Relaxed surfaces of CdSiCu2Te2S2 (Fmm2)

Miller indices refer to the conventional cell with roughly a = 8.2 Å, b = 8.2 Å, c = 11.1 Å. A slab's termination, or an adsorbate's site, needn't be the most stable one. Unless it was free, the lattice is the bulk crystal's, which may come from another functional.

A (001) slab (3 Cd, 6 Cu, 6 S, 3 Si and 6 Te atoms), relaxed in r2SCAN with the first 12 atoms held:
24
Lattice="5.8192 0 0 0.05 5.8189 0 0 0 30.8909" pbc="T T F"
Cu 2.91 0 12.694
Cu 0.025 2.909 12.694
S 4.171 1.662 13.736
S 1.698 4.157 13.736
Cd 0 0 14.982
Si 2.935 2.909 15.021
Te 1.579 1.566 16.645
Te 4.29 4.253 16.645
Cu 2.91 0 18.197
Cu 0.025 2.909 18.197
S 4.583 1.247 19.239
S 1.286 4.572 19.239
Cu 2.91 0 8.155
S 4.643 1.253 8.184
S 1.227 4.566 8.184
Cd 2.935 2.909 9.449
Si 0 0 9.502
Te 1.351 1.35 11.148
Te 4.518 4.469 11.148
Si 0 0 20.512
Cd 2.935 2.909 20.547
Te 1.114 1.53 22.194
Te 4.755 4.289 22.194
Cu 2.91 0 22.419

A (100) slab (3 Cd, 6 Cu, 6 S, 3 Si and 6 Te atoms), relaxed in r2SCAN:
24
Lattice="6.8612 0 0 -1.9682 6.5728 0 0 0 26.7772" pbc="T T F"
Te -0.726 5.789 6.994
Cu 1.411 5.923 8.122
Si -1.706 6.564 9.111
S 0.015 2.128 9.252
S 3.078 5.84 9.453
Cd 2.144 3.407 9.553
Te -0.503 5.552 11.104
Cu -0.478 2.973 11.325
Te 3.876 2.301 11.446
Cu 1.925 6.309 11.4
S 0.498 2.59 13.389
Si 2.582 3.238 13.389
S 2.648 5.414 13.389
Cd -1.78 6.516 13.389
Te 3.876 2.301 15.331
Cu 1.925 6.309 15.377
Cu -0.478 2.973 15.452
Te -0.503 5.552 15.673
Cd 2.144 3.407 17.224
S 3.078 5.84 17.324
S 0.015 2.128 17.525
Si -1.706 6.564 17.666
Cu 1.411 5.923 18.656
Te -0.726 5.789 19.784

A (001) slab (3 Cd, 6 Cu, 6 S, 3 Si and 6 Te atoms), relaxed in r2SCAN with the first 8 atoms held:
24
Lattice="5.8192 0 0 0.05 5.8189 0 0 0 29.3389" pbc="T T F"
Cu 2.91 0 12.694
Cu 0.025 2.909 12.694
S 4.171 1.662 13.736
S 1.698 4.157 13.736
Cd 0 0 14.982
Si 2.935 2.909 15.021
Te 1.579 1.566 16.645
Te 4.29 4.253 16.645
S 4.65 1.179 8.032
S 1.219 4.64 8.032
Cu 2.91 0 8.967
Cu 0.025 2.909 8.967
Cd 2.935 2.909 9.142
Si 0 0 9.419
Te 1.392 1.38 11.046
Te 4.477 4.439 11.046
Cu 2.91 0 18.257
Cu 0.025 2.909 18.257
S 4.581 1.248 19.226
S 1.288 4.571 19.226
Si 0 0 20.549
Cd 2.935 2.909 20.619
Te 1.325 1.314 22.177
Te 4.544 4.505 22.177

A (111) slab (6 Cd, 12 Cu, 12 S, 6 Si and 12 Te atoms), relaxed in r2SCAN with the first 22 atoms held:
48
Lattice="6.8612 0 0 1.9682 10.5598 0 0 0 29.813" pbc="T T F"
Te 5.776 1.182 11.727
Te 3.329 6.462 11.727
Cd 1.995 4.104 12.334
Cd 6.41 9.384 12.334
S 6.459 4.809 13.221
S 4.012 10.089 13.221
Cu 5.798 2.659 13.837
Cu 3.351 7.939 13.837
Te 3.329 2.982 14.496
Te 7.744 8.261 14.496
Si 2.026 0.884 14.925
Si 6.441 6.164 14.925
S 6.808 1.283 15.427
S 4.362 6.563 15.427
Cu 3.351 4.704 16.409
Cu 7.766 9.984 16.409
Te 7.744 5.273 16.872
Te 5.298 10.553 16.872
Cd 6.41 2.915 17.479
Cd 3.964 8.195 17.479
S 4.012 3.621 18.366
S 8.427 8.9 18.366
S 4.424 0.65 8.266
S 1.939 5.74 8.278
Cd 6.948 1.266 8.686
Te 5.509 4.165 8.977
Te 3.297 9.27 8.984
Cu 1.116 3.831 9.217
Cu 5.839 9.319 9.313
Si 1.921 7.186 9.743
Si 4.342 2.089 9.825
S 2.282 2.342 10.446
S 6.744 7.632 10.406
Cu 1.321 0.262 11.111
Cu 5.714 5.642 11.111
Cu 3.388 1.51 18.94
Cu 7.685 6.756 19.019
Te 0.897 1.768 19.595
Te 5.218 7.123 19.765
Si 8.365 10.194 20.045
Si 3.901 4.937 20.117
S 4.378 0.247 20.546
S 1.922 5.503 20.622
Cu 7.313 3.86 20.992
Cu 4.732 9.306 21.043
Cd 6.009 1.604 22.217
Te 5.135 4.231 22.296
Te 2.499 9.551 22.265

A (113) slab (4 Cd, 8 Cu, 8 S, 4 Si and 8 Te atoms), relaxed in r2SCAN with the first 12 atoms held:
32
Lattice="5.8192 0 0 2.8346 10.3187 0 0 0 26.3167" pbc="T T F"
Te 1.356 2.704 11.249
Cu 2.91 4.668 11.845
S 7.467 6.63 11.84
Si 2.885 8.371 12.262
Te 4.514 0.055 12.919
Cu 5.844 2.207 13.397
S 4.171 3.818 13.614
Cd 5.819 5.889 13.781
Te 4.24 8.1 14.353
S 1.698 1.708 14.944
Cu 5.794 10.065 14.949
Si 2.935 3.449 15.366
S 1.176 3.247 7.476
Te 6.775 7.885 7.577
Cu 2.855 2.058 8.117
Cd 2.201 5.561 8.205
S 4.656 1.089 8.766
Cu 8.216 9.159 9.127
Si 5.744 2.93 9.193
Te 4.496 5.058 9.787
Cu 6.237 7.109 9.945
S 4.098 8.674 10.502
Cd 2.875 0.395 10.684
Te 1.598 5.487 16.001
Cu 2.905 7.653 16.502
S 7.14 9.331 16.699
Cd 6.049 1.304 17.083
Cu 5.305 5.313 17.294
Te 4.075 3.162 17.589
Si 5.431 9.019 17.876
S 4.487 7.184 18.098
Te 1.648 0.395 19.3
